Relaxed structures from a DFT study of an adatom of S on free-standing monolayer SnS (puckered)

They can include metastable forms and reference structures, such as a clean host or a free molecule. Learned potentials proposed many of the starting structures, and made any amorphous part.

A slab (S51Sn50, charge +2), relaxed in HSE06:
101
Lattice="19.8228 0 0 0 22.1929 0 0 0 19" pbc="T T F"
Sn 0.123 0.1 7.513
Sn 0.078 17.565 7.517
Sn 11.809 0.02 7.584
Sn 15.705 0.276 7.561
Sn 11.836 4.468 7.604
Sn 15.806 4.548 7.579
Sn 7.92 22.185 7.641
Sn 4.029 0.117 7.706
Sn 3.944 4.41 7.728
Sn 0 4.521 7.703
Sn 7.929 4.466 7.667
Sn 3.97 8.844 7.711
Sn 7.889 8.817 7.708
Sn 0.006 8.855 7.68
Sn 11.868 8.886 7.668
Sn 15.84 8.875 7.654
Sn 0.017 13.21 7.662
Sn 15.859 13.243 7.678
Sn 3.991 13.256 7.693
Sn 7.941 13.308 7.72
Sn 11.886 13.283 7.717
Sn 4.004 17.719 7.663
Sn 7.951 17.749 7.685
Sn 15.87 17.737 7.678
Sn 11.918 17.823 7.717
S 17.911 20.618 7.739
S 13.851 2.726 7.972
S 17.804 2.824 8.002
S 9.889 20.437 8.049
S 1.997 20.573 8.017
S 13.891 20.578 7.984
S 5.956 2.731 8.104
S 9.898 2.707 8.053
S 5.9 7.034 8.117
S 2 7.12 8.115
S 9.895 7.128 8.076
S 13.851 7.146 8.056
S 17.829 7.121 8.057
S 1.998 11.512 8.095
S 13.864 11.54 8.096
S 17.841 11.511 8.084
S 5.983 11.563 8.133
S 9.91 11.558 8.125
S 2.021 15.936 8.067
S 5.947 16.004 8.095
S 17.844 15.997 8.053
S 9.965 16.069 8.113
S 5.924 20.492 8.087
S 1.888 2.651 8.217
S 13.942 16.085 8.163
Sn 18.017 19.768 9.964
S 11.889 0.473 10.126
S 15.817 0.603 10.079
S 19.655 0.646 10.141
S 11.889 4.907 10.14
S 15.824 4.921 10.131
S 0.073 18.222 10.067
S 7.958 0.477 10.175
S 7.948 4.912 10.214
S 19.789 4.959 10.236
S -0.002 9.294 10.218
S 3.982 9.331 10.241
S 7.909 9.277 10.243
S 11.883 9.322 10.212
S 15.846 9.319 10.193
S 0.005 13.726 10.192
S 15.878 13.74 10.212
S 3.976 13.753 10.228
S 7.961 13.838 10.245
S 11.923 13.805 10.248
S 7.929 18.238 10.213
S 3.954 18.265 10.185
S 11.969 18.381 10.224
S 4.012 0.584 10.258
S 3.895 4.817 10.277
S 16.013 18.48 10.268
Sn 13.804 2.298 10.514
Sn 17.623 2.498 10.534
Sn 2.081 20.055 10.541
Sn 13.807 20.294 10.534
Sn 6.061 2.245 10.638
Sn 9.91 2.228 10.579
Sn 5.976 6.618 10.641
Sn 1.942 6.69 10.645
Sn 9.929 6.653 10.608
Sn 13.83 6.665 10.581
Sn 17.794 6.706 10.593
Sn 1.985 11.044 10.63
Sn 9.896 11.029 10.645
Sn 17.833 11.035 10.62
Sn 13.869 11.05 10.625
Sn 2.005 15.433 10.607
Sn 17.869 15.437 10.591
Sn 5.96 15.531 10.628
Sn 9.933 15.569 10.638
Sn 5.978 19.976 10.611
Sn 9.901 20.008 10.598
Sn 2.254 2.497 10.736
Sn 5.956 11.055 10.658
Sn 13.902 15.466 10.667
S 18.877 21.472 11.487

A slab (S51Sn50), relaxed in HSE06:
101
Lattice="19.8228 0 0 0 22.1929 0 0 0 19" pbc="T T F"
Sn 0.055 4.569 7.142
Sn 15.804 4.571 7.142
Sn 7.928 8.867 7.149
Sn -0.002 0.004 7.21
Sn 3.96 0.029 7.201
Sn 11.9 0.03 7.202
Sn 15.863 0.004 7.209
Sn 3.998 4.418 7.157
Sn 7.929 4.413 7.15
Sn 11.861 4.419 7.158
Sn 3.945 8.869 7.155
Sn 11.912 8.871 7.155
Sn 15.878 13.244 7.21
Sn 19.803 13.244 7.21
Sn 3.938 13.285 7.178
Sn 7.929 13.291 7.166
Sn 11.92 13.285 7.178
Sn 3.951 17.739 7.19
Sn 11.908 17.74 7.191
Sn 15.864 17.709 7.209
Sn 19.818 17.709 7.208
Sn 7.93 17.782 7.188
Sn 7.93 22.157 7.16
Sn 16.005 8.689 7.289
Sn 19.675 8.688 7.289
S 2 2.713 7.54
S 13.859 2.714 7.54
S 5.943 7.138 7.536
S 9.914 7.139 7.536
S 5.942 11.559 7.546
S 9.916 11.559 7.546
S 5.963 2.67 7.552
S 9.895 2.67 7.552
S 17.84 2.832 7.596
S 1.981 7.092 7.562
S 13.876 7.094 7.562
S 1.979 11.545 7.578
S 13.879 11.546 7.578
S 17.84 11.521 7.641
S 1.975 15.993 7.586
S 5.941 16.038 7.563
S 9.919 16.038 7.563
S 13.884 15.993 7.587
S 17.841 15.987 7.603
S 5.928 20.442 7.556
S 9.933 20.442 7.556
S 1.939 20.499 7.621
S 13.921 20.5 7.62
S 17.841 20.476 7.615
S 17.84 6.95 7.936
S 7.93 0.434 9.683
S 3.965 0.503 9.707
S 11.895 0.504 9.707
S 0.204 4.809 9.651
S 15.654 4.811 9.651
S 3.998 4.901 9.683
S 7.929 4.919 9.664
S 11.859 4.902 9.684
S 3.963 9.325 9.675
S 7.929 9.342 9.673
S 11.894 9.326 9.675
S 0.007 13.76 9.73
S 3.979 13.784 9.696
S 7.929 13.788 9.683
S 11.879 13.784 9.696
S 15.852 13.761 9.73
S 0.001 18.206 9.732
S 3.949 18.243 9.713
S 11.911 18.244 9.713
S 15.859 18.206 9.732
S 7.93 18.26 9.707
S 15.883 0.565 9.77
S 19.801 0.564 9.772
S 0.021 9.312 9.781
S 15.837 9.313 9.781
Sn 17.843 2.039 9.896
Sn 5.962 2.189 10.079
Sn 9.898 2.19 10.08
Sn 2.029 2.398 10.094
Sn 13.833 2.399 10.094
Sn 2.031 6.676 10.086
Sn 5.968 6.658 10.058
Sn 9.889 6.658 10.057
Sn 13.826 6.677 10.086
Sn 1.963 11.053 10.103
Sn 5.937 11.067 10.065
Sn 9.919 11.068 10.065
Sn 13.894 11.054 10.103
Sn 1.985 15.49 10.107
Sn 5.949 15.521 10.078
Sn 9.909 15.521 10.079
Sn 13.874 15.491 10.107
Sn 17.841 15.474 10.124
Sn 1.99 19.935 10.13
Sn 13.87 19.935 10.129
Sn 17.841 19.907 10.128
Sn 5.946 19.999 10.081
Sn 9.913 20 10.081
Sn 17.84 11.001 10.167
Sn 17.84 5.75 10.78
S 17.839 3.292 11.858

A slab (S51Sn50, charge -1, net moment 1 μB), relaxed in r2SCAN+rVV10:
101
Lattice="19.7938 0 0 0 21.7673 0 0 0 19" pbc="T T F"
Sn 0.129 4.182 6.834
Sn 3.931 4.2 7.018
Sn 15.84 4.376 7.033
Sn 0.068 0.159 7.131
Sn 7.878 4.303 7.122
Sn 11.868 4.357 7.12
Sn 3.976 8.72 7.134
Sn 7.936 21.686 7.143
Sn 3.957 0.03 7.232
S 2.013 2.474 7.209
S 17.796 2.62 7.218
Sn 0.006 8.678 7.153
Sn 7.912 8.742 7.17
Sn 11.88 8.743 7.192
Sn 15.892 8.694 7.212
Sn 0.006 13.083 7.223
Sn 3.953 13.101 7.22
Sn 7.916 13.112 7.233
Sn 11.901 13.093 7.241
Sn 15.853 13.056 7.227
Sn 7.917 17.445 7.23
Sn 11.891 17.367 7.206
Sn 15.854 17.431 7.235
Sn 3.938 17.491 7.236
Sn 19.781 17.458 7.228
Sn 11.878 21.726 7.168
Sn 15.828 21.738 7.196
S 5.939 2.529 7.546
S 13.853 2.641 7.546
S 2.002 6.972 7.489
S 5.955 7.008 7.546
S 9.898 2.624 7.55
S 17.856 6.922 7.599
S 9.893 7.001 7.565
S 13.865 7.004 7.58
S 13.89 11.305 7.641
S 17.837 11.333 7.642
S 1.982 11.35 7.617
S 5.932 11.36 7.628
S 9.9 11.377 7.638
S 9.934 15.616 7.623
S 5.899 15.739 7.648
S 6.016 19.932 7.574
S 9.936 19.979 7.619
S 13.843 19.999 7.635
S 1.925 20.096 7.611
S 17.823 20.094 7.643
S 1.971 15.724 7.651
S 13.897 15.669 7.659
S 17.817 15.691 7.656
S 0.1 4.621 9.421
S 3.96 4.71 9.568
S 15.875 4.728 9.602
S 7.905 4.78 9.636
S 11.873 4.817 9.646
S 4.052 0.261 9.747
S 7.941 0.419 9.659
S 11.859 0.467 9.679
S 19.673 0.638 9.66
S 0.024 9.116 9.684
S 3.951 9.122 9.674
S 11.88 9.145 9.727
S 15.88 9.098 9.743
S 7.922 9.163 9.704
S 3.951 13.535 9.744
S 7.961 17.8 9.741
S 11.888 17.811 9.733
S 19.775 17.893 9.746
S 15.737 0.432 9.756
S 0.012 13.519 9.752
S 7.89 13.544 9.759
S 11.907 13.49 9.767
S 15.86 13.487 9.755
S 15.841 17.88 9.761
S 3.908 17.976 9.759
Sn 17.634 2.193 9.882
Sn 2.036 6.421 9.987
Sn 5.852 2.084 10.093
Sn 9.857 2.178 10.082
Sn 13.773 2.234 10.086
Sn 17.898 6.343 10.102
Sn 5.885 6.453 10.055
Sn 9.86 6.527 10.08
Sn 13.881 6.507 10.086
Sn 1.984 10.848 10.132
Sn 5.922 10.865 10.139
Sn 1.945 19.708 10.14
Sn 5.855 19.782 10.131
Sn 17.854 10.836 10.158
Sn 9.899 10.89 10.154
Sn 13.891 10.856 10.157
Sn 13.873 15.215 10.187
Sn 17.825 15.242 10.179
Sn 1.976 15.269 10.171
Sn 5.927 15.293 10.171
Sn 9.892 15.283 10.158
Sn 9.874 19.53 10.153
Sn 13.836 19.572 10.164
Sn 17.812 19.633 10.164
Sn 0.993 2.582 11.03
S 18.545 2.692 12.166

A slab (S51Sn50, charge -1, net moment 1 μB), relaxed in HSE06:
101
Lattice="19.8228 0 0 0 22.1929 0 0 0 19" pbc="T T F"
Sn 0.118 4.23 6.841
Sn 3.933 4.241 7.01
Sn 15.851 4.424 7.024
Sn 7.872 4.344 7.113
Sn 11.875 4.414 7.104
Sn 0.003 8.819 7.13
Sn 3.975 8.862 7.108
Sn 7.917 8.889 7.137
Sn 7.953 22.071 7.141
Sn 0.061 0.183 7.188
S 2.006 2.528 7.155
Sn 15.909 8.84 7.183
Sn 11.888 8.889 7.155
Sn 0.005 13.315 7.201
Sn 3.953 13.337 7.196
Sn 11.916 13.327 7.208
Sn 15.876 13.282 7.196
Sn 7.918 13.35 7.202
Sn 11.913 17.671 7.183
Sn 15.876 17.746 7.221
Sn 3.936 17.827 7.24
Sn 7.933 17.758 7.218
Sn 19.808 17.786 7.23
Sn 11.89 22.11 7.161
Sn 15.845 22.141 7.207
Sn 3.967 0.008 7.268
S 17.807 2.68 7.255
S 2 7.108 7.426
S 5.939 2.562 7.514
S 9.904 2.679 7.494
S 13.86 2.695 7.493
S 9.9 7.146 7.489
S 17.875 7.066 7.537
S 5.959 7.155 7.477
S 13.876 7.152 7.502
S 1.982 11.582 7.547
S 9.954 15.918 7.541
S 6.027 20.322 7.522
S 13.91 11.532 7.556
S 5.933 11.594 7.551
S 9.905 11.616 7.555
S 17.865 11.559 7.566
S 13.925 15.973 7.585
S 17.846 16.009 7.594
S 1.969 16.051 7.6
S 5.893 16.068 7.587
S 9.951 20.358 7.569
S 13.861 20.39 7.583
S 1.912 20.528 7.597
S 17.845 20.51 7.613
S 0.1 4.72 9.416
S 3.97 4.824 9.544
S 15.876 4.844 9.572
S 7.911 4.886 9.612
S 11.881 4.927 9.617
S 0.022 9.305 9.65
S 3.955 9.313 9.638
S 7.967 0.419 9.651
S 11.869 0.479 9.661
S 19.668 0.68 9.715
S 11.888 9.342 9.679
S 15.895 9.29 9.703
S 7.928 9.358 9.661
S 15.885 13.747 9.715
S 0.009 13.786 9.722
S 3.951 13.805 9.713
S 7.896 13.822 9.719
S 11.926 13.753 9.724
S 7.991 18.117 9.72
S 11.912 18.136 9.705
S 15.858 18.224 9.741
S 19.794 18.249 9.74
S 4.113 0.212 9.78
S 15.729 0.439 9.76
S 3.906 18.347 9.756
Sn 17.622 2.204 9.893
Sn 2.041 6.531 9.918
Sn 9.875 2.193 10.017
Sn 13.777 2.251 10.025
Sn 17.909 6.453 10.028
Sn 5.896 6.569 9.98
Sn 9.869 6.639 9.997
Sn 13.891 6.623 10.003
Sn 5.888 2.071 10.053
Sn 1.984 11.039 10.052
Sn 17.875 11.027 10.074
Sn 5.926 11.06 10.052
Sn 9.907 11.089 10.063
Sn 13.903 11.053 10.065
Sn 1.974 15.537 10.105
Sn 13.893 15.477 10.104
Sn 17.846 15.507 10.105
Sn 5.931 15.566 10.098
Sn 9.905 15.56 10.069
Sn 9.896 19.85 10.092
Sn 13.851 19.911 10.102
Sn 17.823 19.984 10.116
Sn 1.936 20.058 10.11
Sn 5.868 20.148 10.076
Sn 0.94 2.663 11.048
S 18.526 2.792 12.159

A slab (S51Sn50, charge -2), relaxed in r2SCAN+rVV10:
101
Lattice="19.7938 0 0 0 21.7673 0 0 0 19" pbc="T T F"
S 17.814 20.063 6.75
Sn 15.93 0.028 6.85
Sn 19.697 0.031 6.848
Sn 15.917 4.189 6.907
Sn 19.714 4.192 6.904
Sn 3.914 4.329 7.039
Sn 11.923 4.33 7.041
Sn 3.903 21.7 7.028
Sn 7.917 21.745 7.049
Sn 11.931 21.7 7.03
S 17.817 2.452 7.068
Sn 7.918 4.358 7.051
Sn 3.934 8.728 7.088
Sn 7.918 8.725 7.098
Sn 11.902 8.729 7.089
Sn 15.851 8.705 7.059
Sn 19.779 8.705 7.058
Sn 3.957 13.097 7.105
Sn 7.917 13.079 7.102
Sn 11.878 13.096 7.105
Sn 15.838 13.126 7.115
Sn 19.791 13.126 7.114
Sn 3.949 17.437 7.088
Sn 7.918 17.402 7.082
Sn 11.885 17.436 7.089
Sn 0.006 17.477 7.159
Sn 15.83 17.476 7.159
S 1.976 2.565 7.409
S 5.933 2.632 7.444
S 9.904 2.632 7.444
S 13.859 2.565 7.412
S 17.815 6.97 7.439
S 1.968 6.991 7.458
S 5.921 6.99 7.482
S 9.915 6.99 7.482
S 13.868 6.992 7.458
S 5.941 11.331 7.507
S 9.894 11.33 7.507
S 1.971 11.368 7.509
S 13.865 11.368 7.509
S 17.814 11.382 7.511
S 2.004 15.681 7.51
S 5.953 15.669 7.512
S 9.881 15.669 7.513
S 13.83 15.68 7.51
S 17.815 15.712 7.546
S 1.976 19.97 7.461
S 5.945 20.021 7.488
S 9.889 20.021 7.488
S 13.857 19.965 7.461
S 15.887 0.281 9.457
S 19.742 0.281 9.454
S 3.926 0.448 9.537
S 11.908 0.446 9.539
S 15.875 4.67 9.462
S 19.755 4.67 9.46
S 7.918 0.465 9.557
S 3.923 4.767 9.562
S 7.918 4.807 9.572
S 11.913 4.769 9.564
S 7.917 9.147 9.621
S 3.942 9.158 9.612
S 11.893 9.159 9.612
S 15.847 9.162 9.583
S 19.783 9.162 9.583
S 0.006 13.548 9.637
S 3.969 13.513 9.622
S 7.917 13.495 9.626
S 11.866 13.512 9.622
S 15.829 13.549 9.638
S 3.984 17.852 9.606
S 7.918 17.865 9.602
S 11.849 17.851 9.607
S 0.063 17.803 9.7
S 15.771 17.799 9.7
Sn 1.819 2.095 9.925
Sn 14.017 2.093 9.928
Sn 17.815 6.36 9.945
Sn 17.815 19.714 9.868
Sn 5.897 2.166 9.964
Sn 9.937 2.166 9.963
Sn 1.872 6.421 9.956
Sn 13.963 6.423 9.956
Sn 5.902 6.511 9.993
Sn 9.934 6.512 9.993
Sn 1.959 10.893 10.024
Sn 5.926 10.892 10.027
Sn 9.909 10.893 10.027
Sn 13.876 10.893 10.025
Sn 17.815 10.885 10.022
Sn 5.932 15.247 10.036
Sn 9.902 15.245 10.037
Sn 1.968 15.314 10.046
Sn 13.867 15.315 10.046
Sn 1.935 19.64 10.017
Sn 5.926 19.588 10.013
Sn 9.909 19.59 10.013
Sn 13.9 19.637 10.016
Sn 17.815 15.291 10.066
Sn 17.817 1.127 11.123
S 17.825 20.709 12.25

A slab (S51Sn50, charge -2), relaxed in r2SCAN+rVV10:
101
Lattice="19.7938 0 0 0 21.7673 0 0 0 19" pbc="T T F"
Sn 0.03 4.103 6.69
Sn 3.887 4.189 6.782
Sn 15.896 4.261 6.806
Sn 0.01 0.174 6.895
Sn 7.879 4.303 6.878
Sn 11.919 4.319 6.895
Sn 0.009 8.664 6.876
Sn 3.932 8.688 6.894
Sn 7.904 8.734 6.892
Sn 15.876 8.699 6.908
Sn 11.867 8.756 6.887
Sn 0.003 13.106 6.927
Sn 3.946 13.101 6.916
Sn 7.891 13.129 6.921
Sn 11.884 13.125 6.927
Sn 15.849 13.085 6.917
Sn 7.905 17.437 6.922
Sn 11.881 17.389 6.908
Sn 3.93 17.512 6.944
Sn 19.786 17.493 6.948
Sn 7.926 21.684 6.882
Sn 11.885 21.696 6.904
Sn 3.908 0.043 6.981
Sn 15.867 0.004 7.018
S 2.011 2.43 6.964
S 17.785 2.507 6.979
Sn 15.853 17.485 6.953
S 5.927 2.544 7.299
S 9.905 2.627 7.293
S 13.881 2.574 7.33
S 1.966 6.937 7.272
S 17.853 6.931 7.287
S 5.941 7.003 7.277
S 9.892 6.996 7.279
S 13.839 7.041 7.279
S 5.909 11.348 7.319
S 13.888 11.329 7.316
S 1.972 11.365 7.324
S 9.881 11.408 7.32
S 17.833 11.359 7.33
S 9.912 15.59 7.299
S 5.886 15.741 7.341
S 13.898 15.698 7.347
S 6.025 19.921 7.296
S 13.803 19.947 7.336
S 9.914 19.975 7.346
S 1.973 15.734 7.351
S 17.816 15.723 7.356
S 1.925 20.086 7.357
S 17.841 20.059 7.383
S 0.033 4.517 9.289
S 3.95 4.719 9.327
S 7.944 0.427 9.395
S 11.857 0.433 9.419
S 19.725 0.554 9.423
S 7.905 4.793 9.385
S 11.885 4.817 9.4
S 15.826 4.817 9.352
S 3.934 9.133 9.42
S 15.874 9.128 9.434
S 0.011 9.151 9.398
S 7.915 9.183 9.413
S 11.857 9.199 9.411
S 3.945 13.538 9.435
S 7.87 13.546 9.442
S 11.911 13.506 9.448
S 15.853 13.517 9.44
S 7.962 17.758 9.436
S 11.856 17.768 9.426
S 4.082 0.226 9.498
S 0.004 13.543 9.451
S 15.842 17.898 9.48
S 19.792 17.877 9.467
S 3.923 17.955 9.467
S 15.715 0.239 9.556
Sn 5.867 2.076 9.836
Sn 9.886 2.166 9.817
Sn 1.962 6.346 9.767
Sn 17.865 6.383 9.789
Sn 5.876 6.467 9.786
Sn 9.884 6.528 9.795
Sn 13.882 6.543 9.796
Sn 1.971 10.871 9.84
Sn 5.91 10.887 9.832
Sn 9.882 10.935 9.837
Sn 13.877 10.894 9.83
Sn 17.841 10.868 9.845
Sn 9.884 15.309 9.835
Sn 5.868 19.751 9.844
Sn 13.88 2.096 9.858
Sn 1.975 15.287 9.866
Sn 5.92 15.296 9.863
Sn 13.862 15.253 9.87
Sn 17.818 15.273 9.871
Sn 9.888 19.48 9.87
Sn 13.866 19.635 9.877
Sn 1.946 19.689 9.882
Sn 17.823 19.652 9.905
Sn 17.852 2.222 10.154
Sn 1.365 2.329 10.71
S 19.289 2.217 12.31

A slab (S51Sn50, charge -2), relaxed in HSE06:
101
Lattice="19.8228 0 0 0 22.1929 0 0 0 19" pbc="T T F"
Sn 0.034 4.136 6.68
Sn 3.895 4.215 6.781
Sn 15.919 4.292 6.806
S 2.015 2.468 6.929
Sn 7.885 4.339 6.889
Sn 11.942 4.358 6.903
Sn 0.012 8.798 6.872
Sn 3.939 8.825 6.893
Sn 15.902 8.836 6.906
Sn 7.916 8.871 6.891
Sn 11.885 8.892 6.888
Sn 0.005 13.329 6.93
Sn 3.951 13.327 6.92
Sn 11.907 13.349 6.931
Sn 15.876 13.304 6.917
Sn 7.902 13.357 6.925
Sn 7.925 17.742 6.935
Sn 11.902 17.683 6.913
Sn 7.949 22.054 6.894
Sn 11.897 22.068 6.914
Sn 3.919 0.016 7.021
Sn 0.004 0.183 6.963
S 17.815 2.554 6.96
Sn 3.937 17.831 6.964
Sn 15.875 17.793 6.966
Sn 19.815 17.807 6.966
Sn 15.882 22.167 7.051
S 1.973 7.072 7.227
S 5.95 7.142 7.234
S 9.906 7.134 7.236
S 17.878 7.067 7.24
S 13.862 7.178 7.234
S 9.932 15.886 7.244
S 5.939 2.569 7.273
S 13.898 2.608 7.304
S 9.921 2.673 7.258
S 13.911 11.549 7.267
S 1.975 11.588 7.278
S 5.919 11.574 7.274
S 9.896 11.634 7.273
S 17.864 11.578 7.282
S 1.976 16.049 7.314
S 13.928 15.996 7.302
S 17.845 16.033 7.315
S 5.888 16.053 7.299
S 6.035 20.304 7.254
S 9.932 20.335 7.314
S 13.824 20.328 7.295
S 1.923 20.501 7.339
S 17.865 20.464 7.357
S 0.036 4.597 9.273
S 3.957 4.814 9.315
S 15.854 4.908 9.34
S 7.972 0.415 9.399
S 11.868 0.424 9.419
S 7.916 4.886 9.383
S 11.903 4.915 9.395
S 0.012 9.328 9.384
S 3.943 9.316 9.408
S 15.898 9.309 9.422
S 7.927 9.367 9.403
S 11.876 9.381 9.403
S 0.006 13.806 9.446
S 3.947 13.8 9.429
S 7.88 13.816 9.436
S 11.934 13.766 9.442
S 15.883 13.771 9.43
S 7.985 18.071 9.44
S 11.881 18.087 9.423
S 4.129 0.183 9.534
S 19.736 0.576 9.493
S 15.864 18.246 9.484
S 19.818 18.224 9.476
S 3.93 18.315 9.478
S 15.715 0.218 9.581
Sn 1.964 6.437 9.71
Sn 17.899 6.47 9.731
Sn 5.884 6.563 9.733
Sn 9.899 6.624 9.741
Sn 13.906 6.639 9.741
Sn 5.896 2.056 9.802
Sn 13.894 2.079 9.823
Sn 9.907 2.164 9.77
Sn 17.87 11.047 9.788
Sn 1.974 11.051 9.783
Sn 5.918 11.07 9.777
Sn 9.898 11.118 9.779
Sn 13.901 11.076 9.772
Sn 13.887 15.509 9.816
Sn 17.845 15.534 9.819
Sn 1.979 15.551 9.816
Sn 5.927 15.564 9.81
Sn 9.901 15.581 9.773
Sn 9.908 19.793 9.828
Sn 1.948 20.036 9.847
Sn 13.879 19.98 9.827
Sn 5.883 20.115 9.797
Sn 17.841 20 9.863
Sn 17.861 2.252 10.168
Sn 1.331 2.389 10.731
S 19.284 2.333 12.32

A slab (S51Sn50, charge +2), relaxed in HSE06:
101
Lattice="19.8228 0 0 0 22.1929 0 0 0 19" pbc="T T F"
S 17.5 3.345 6.982
Sn 7.915 0.02 7.232
Sn 3.967 0.077 7.235
Sn 3.894 4.364 7.248
Sn 19.759 4.724 7.198
Sn 7.788 8.868 7.218
Sn 11.61 9.18 7.215
Sn 0.001 13.23 7.202
Sn 3.931 13.321 7.19
Sn 7.889 13.335 7.205
Sn 11.949 13.292 7.175
Sn 15.89 13.256 7.179
Sn 0 17.695 7.165
Sn 3.977 17.745 7.21
Sn 15.841 17.664 7.163
Sn 7.951 17.76 7.178
Sn 11.911 17.78 7.22
Sn 0.025 0.135 7.303
Sn 15.813 0.107 7.294
Sn 7.886 4.414 7.262
Sn 11.812 4.543 7.315
Sn 16.023 8.738 7.252
Sn 0.104 8.908 7.309
Sn 3.988 8.88 7.261
Sn 11.868 22.188 7.255
S 10.016 11.411 7.544
S 5.981 15.966 7.549
S 14.435 6.507 7.585
S 9.852 7.254 7.618
S 17.836 11.484 7.608
S 5.938 11.64 7.62
S 13.897 11.555 7.583
S 1.956 16.015 7.613
S 9.942 16.042 7.581
S 13.884 15.979 7.61
S 17.844 15.982 7.6
S 1.927 20.542 7.588
S 5.932 20.49 7.606
S 9.927 20.463 7.615
S 13.906 20.502 7.633
S 1.859 2.684 7.652
S 5.927 2.668 7.665
S 9.921 2.72 7.687
S 5.91 7.086 7.668
S 2.041 7.166 7.706
S 1.993 11.544 7.653
S 17.796 20.529 7.687
S 13.884 2.84 7.822
S 17.977 7.121 7.815
Sn 15.736 4.457 8.037
S 11.956 9.281 9.729
S 15.854 9.288 9.749
S 7.894 9.401 9.747
S 15.864 13.73 9.714
S 19.815 13.726 9.729
S 3.968 13.825 9.722
S 8.005 13.75 9.716
S 11.888 13.753 9.703
S 0.002 18.218 9.743
S 3.945 18.247 9.717
S 7.925 18.221 9.707
S 15.831 18.169 9.743
S 11.928 18.261 9.746
S 0.032 0.443 9.829
S 3.912 0.484 9.78
S 7.93 0.464 9.772
S 11.899 0.464 9.799
S 15.77 0.547 9.816
S 0.01 4.931 9.787
S 3.951 4.851 9.781
S 7.939 4.928 9.783
S 11.867 5.033 9.832
S 0.05 9.388 9.833
S 4.007 9.399 9.785
Sn 17.815 19.588 9.912
Sn 9.91 11.062 10.123
Sn 13.911 11.068 10.115
Sn 13.869 15.444 10.136
Sn 17.841 15.432 10.136
Sn 1.977 15.491 10.144
Sn 5.985 15.535 10.086
Sn 9.945 15.542 10.105
Sn 9.899 19.949 10.148
Sn 5.945 19.966 10.126
Sn 2.014 20.123 10.134
Sn 5.921 2.18 10.198
Sn 9.868 2.209 10.203
Sn 1.923 2.297 10.182
Sn 2.023 6.611 10.229
Sn 5.922 6.606 10.196
Sn 9.853 6.746 10.173
Sn 13.913 6.696 10.2
Sn 2.035 11.126 10.205
Sn 17.848 11.076 10.155
Sn 5.94 11.151 10.175
Sn 13.846 20.065 10.174
Sn 13.8 2.189 10.37
S 15.977 4.895 10.389
Sn 18.041 6.734 10.382
Sn 17.825 0.878 11.422
S 17.759 20.606 12.018

A slab (S51Sn50, charge +2), relaxed in HSE06:
101
Lattice="19.8228 0 0 0 22.1929 0 0 0 19" pbc="T T F"
Sn 7.916 0.024 7.115
Sn 11.858 0.038 7.14
Sn 11.887 4.39 7.15
Sn 11.741 8.905 7.146
Sn 15.568 9.174 7.145
Sn 0.03 13.238 7.129
Sn 7.848 13.337 7.138
Sn 11.814 13.303 7.116
Sn 15.907 13.27 7.108
Sn 0.007 17.665 7.084
Sn 7.92 17.68 7.088
Sn 15.852 17.689 7.084
Sn 3.935 17.761 7.126
Sn 11.898 17.774 7.11
Sn 3.971 22.145 7.084
Sn 0.018 0.108 7.189
Sn 15.796 0.131 7.215
Sn 7.926 4.439 7.202
Sn 15.829 4.503 7.158
Sn 7.917 8.844 7.201
Sn 3.932 13.231 7.153
Sn 3.995 4.7 7.285
Sn 0.115 8.712 7.254
Sn 4.017 8.877 7.297
S 17.792 2.788 7.477
S 13.78 7.297 7.533
S 13.969 11.395 7.466
S 9.853 11.631 7.548
S 17.857 11.552 7.541
S 9.964 15.937 7.457
S 5.899 15.996 7.502
S 13.888 16.028 7.527
S 17.833 15.956 7.511
S 5.927 20.445 7.489
S 1.945 20.472 7.516
S 9.875 20.477 7.502
S 13.896 20.515 7.507
S 9.913 2.677 7.572
S 13.899 2.659 7.572
S 5.875 2.793 7.584
S 1.72 3.091 7.643
S 18.411 6.453 7.568
S 9.867 7.102 7.606
S 1.963 11.456 7.572
S 5.919 11.55 7.605
S 1.957 16.001 7.556
S 17.854 20.554 7.586
S 5.958 7.096 7.683
S 2.076 7.104 7.787
Sn 19.482 4.302 8.152
S 3.893 0.529 9.593
S 7.894 0.488 9.649
S 11.95 13.704 9.632
S 15.838 13.736 9.636
S 7.929 18.157 9.614
S 3.937 18.256 9.646
S 11.889 18.28 9.618
S 11.907 0.445 9.689
S 15.752 0.406 9.743
S 0.105 0.496 9.715
S 11.918 4.914 9.667
S 15.796 5.004 9.706
S 15.902 9.285 9.664
S 19.796 9.288 9.749
S 7.93 9.379 9.717
S 11.829 9.426 9.68
S 0.004 13.735 9.66
S 3.93 13.759 9.672
S 7.909 13.855 9.663
S 0.002 18.2 9.658
S 15.851 18.22 9.655
S 7.955 4.865 9.754
S 3.993 4.969 9.848
S 3.991 9.367 9.819
Sn 17.841 19.617 9.821
Sn 13.852 11.07 10.049
Sn 17.837 15.432 10.047
Sn 9.925 15.536 9.999
Sn 5.907 15.566 10.044
Sn 5.959 19.92 10.021
Sn 9.888 19.957 10.024
Sn 5.939 2.225 10.083
Sn 9.897 2.174 10.099
Sn 13.869 2.258 10.109
Sn 9.934 6.61 10.132
Sn 13.83 6.725 10.074
Sn 1.963 11.076 10.12
Sn 17.845 11.066 10.076
Sn 9.872 11.152 10.101
Sn 1.98 15.467 10.087
Sn 13.872 15.468 10.05
Sn 2.007 20.092 10.061
Sn 13.821 20.131 10.059
Sn 2 2.268 10.182
Sn 6.045 6.641 10.226
Sn 17.76 6.68 10.164
Sn 5.974 11.126 10.15
Sn 2.108 6.758 10.347
S 19.814 4.894 10.46
Sn 17.829 0.92 11.262
S 17.886 20.66 11.916
